Relaxed surfaces of CoPd5Ti2 (I4/mmm)

Miller indices refer to the conventional cell with roughly a = 5.4 Å, c = 7.7 Å. A slab's termination, or an adsorbate's site, needn't be the most stable one. Unless it was free, the lattice is the bulk crystal's, which may come from another functional.

A (101) slab (3 Co, 15 Pd and 6 Ti atoms, net moment 3.1 μB), relaxed in r2SCAN with the first 8 atoms held:
24
Lattice="5.4526 0 0 2.7263 4.7223 0 0 0 25.8303" pbc="T T F"
Co 2.726 1.574 11.802
Ti 5.453 1.574 11.802
Pd 4.089 3.936 11.802
Pd 6.816 3.936 11.802
Pd 0 0 14.028
Ti 2.726 0 14.028
Pd 1.363 2.362 14.028
Pd 4.089 2.362 14.028
Pd 4.067 2.426 7.308
Pd 6.838 2.426 7.308
Co 5.453 0.03 7.441
Ti 2.726 0.03 7.45
Ti 2.726 3.163 9.42
Pd 1.366 0.812 9.589
Pd 4.086 0.812 9.589
Pd 5.453 3.165 9.568
Pd 1.369 0.758 16.235
Pd 4.083 0.758 16.235
Co 5.453 3.118 16.284
Ti 2.726 3.108 16.404
Ti 5.453 1.616 18.29
Pd 2.726 1.557 18.514
Pd 4.091 3.875 18.468
Pd 6.814 3.875 18.468

A (110) slab (3 Co, 15 Pd and 6 Ti atoms, net moment 2 μB), relaxed in r2SCAN with the first 8 atoms held:
24
Lattice="5.4528 0 0 0.0004 5.4528 0 0 0 24.3389" pbc="T T F"
Pd 0 0 11.206
Pd 2.726 0 11.206
Pd 0 2.726 11.206
Co 2.727 2.726 11.206
Pd 1.363 1.363 13.133
Ti 4.09 1.363 13.133
Ti 1.364 4.09 13.133
Pd 4.09 4.09 13.133
Co 0 0 7.399
Pd 2.726 0 7.358
Pd 0 2.726 7.358
Pd 2.727 2.726 7.35
Ti 4.058 1.395 9.147
Ti 1.396 4.057 9.147
Pd 1.35 1.35 9.267
Pd 4.103 4.103 9.267
Pd 2.726 0 15.067
Pd 0 2.726 15.067
Pd 2.727 2.726 15.093
Co 0 0 15.155
Ti 4.227 1.225 16.842
Ti 1.226 4.227 16.842
Pd 1.371 1.371 16.999
Pd 4.082 4.082 16.999

A (100) slab (4 Co, 20 Pd and 8 Ti atoms, net moment 2.5 μB), relaxed in r2SCAN with the first 16 atoms held:
32
Lattice="5.4526 0 0 0 7.7117 0 0 0 24.242" pbc="T T F"
Pd 1.363 1.928 10.076
Pd 4.089 1.928 10.076
Pd 1.363 5.784 10.076
Pd 4.089 5.784 10.076
Co 0 0 11.439
Ti 2.726 0 11.439
Pd 0 3.856 11.439
Ti 2.726 3.856 11.439
Pd 1.363 1.928 12.803
Pd 4.089 1.928 12.803
Pd 1.363 5.784 12.803
Pd 4.089 5.784 12.803
Ti 0 0 14.166
Pd 2.726 0 14.166
Ti 0 3.856 14.166
Co 2.726 3.856 14.166
Pd 1.354 2.116 7.406
Pd 4.099 2.116 7.406
Pd 1.354 5.596 7.406
Pd 4.099 5.596 7.406
Pd 2.726 0 8.635
Ti 0 3.856 8.701
Ti 0 0 8.757
Co 2.726 3.856 8.863
Pd 1.373 1.893 15.598
Pd 4.079 1.893 15.598
Pd 1.373 5.819 15.598
Pd 4.079 5.819 15.598
Ti 2.726 3.856 16.495
Co 0 0 16.658
Ti 2.726 0 16.692
Pd 0 3.856 16.789

A (301) slab (6 Co, 30 Pd and 12 Ti atoms, net moment 4.6 μB), relaxed in r2SCAN with the first 16 atoms held:
48
Lattice="5.4526 0 0 2.7263 11.8845 0 0 0 24.4298" pbc="T T F"
Co 2.726 3.128 10.888
Ti 5.453 3.128 10.888
Pd 4.089 9.07 10.888
Pd 6.816 9.07 10.888
Pd 1.363 0.938 11.773
Pd 4.089 0.938 11.773
Pd 2.726 6.881 11.773
Ti 5.453 6.881 11.773
Pd 1.363 4.691 12.657
Pd 4.089 4.691 12.657
Co 2.726 10.634 12.657
Ti 5.453 10.634 12.657
Ti 2.726 2.502 13.542
Pd 5.453 2.502 13.542
Pd 4.089 8.444 13.542
Pd 6.816 8.444 13.542
Pd 4.081 6.108 7.473
Pd 6.824 6.108 7.473
Co 2.726 11.792 7.574
Ti 5.453 11.758 7.585
Pd 5.453 3.771 8.234
Pd 4.077 9.611 8.154
Pd 6.828 9.611 8.154
Ti 2.726 3.804 8.476
Pd 1.375 1.586 9.027
Pd 4.077 1.586 9.027
Ti 2.726 7.498 9.134
Co 5.453 7.505 9.224
Ti 2.726 11.169 9.871
Pd 1.359 5.318 10.038
Pd 4.093 5.318 10.038
Pd 5.453 11.251 9.994
Pd 1.357 0.289 14.381
Pd 4.096 0.289 14.381
Co 5.453 6.237 14.509
Ti 2.726 6.306 14.596
Ti 2.726 10.047 15.268
Pd 5.453 10.021 15.311
Pd 1.359 3.977 15.389
Pd 4.093 3.977 15.389
Co 2.726 1.827 16.03
Ti 5.453 1.8 16.08
Pd 4.081 7.854 16.235
Pd 6.825 7.854 16.235
Ti 5.453 5.729 16.722
Pd 2.726 5.648 17.036
Pd 4.071 11.69 17.028
Pd 6.834 11.69 17.028
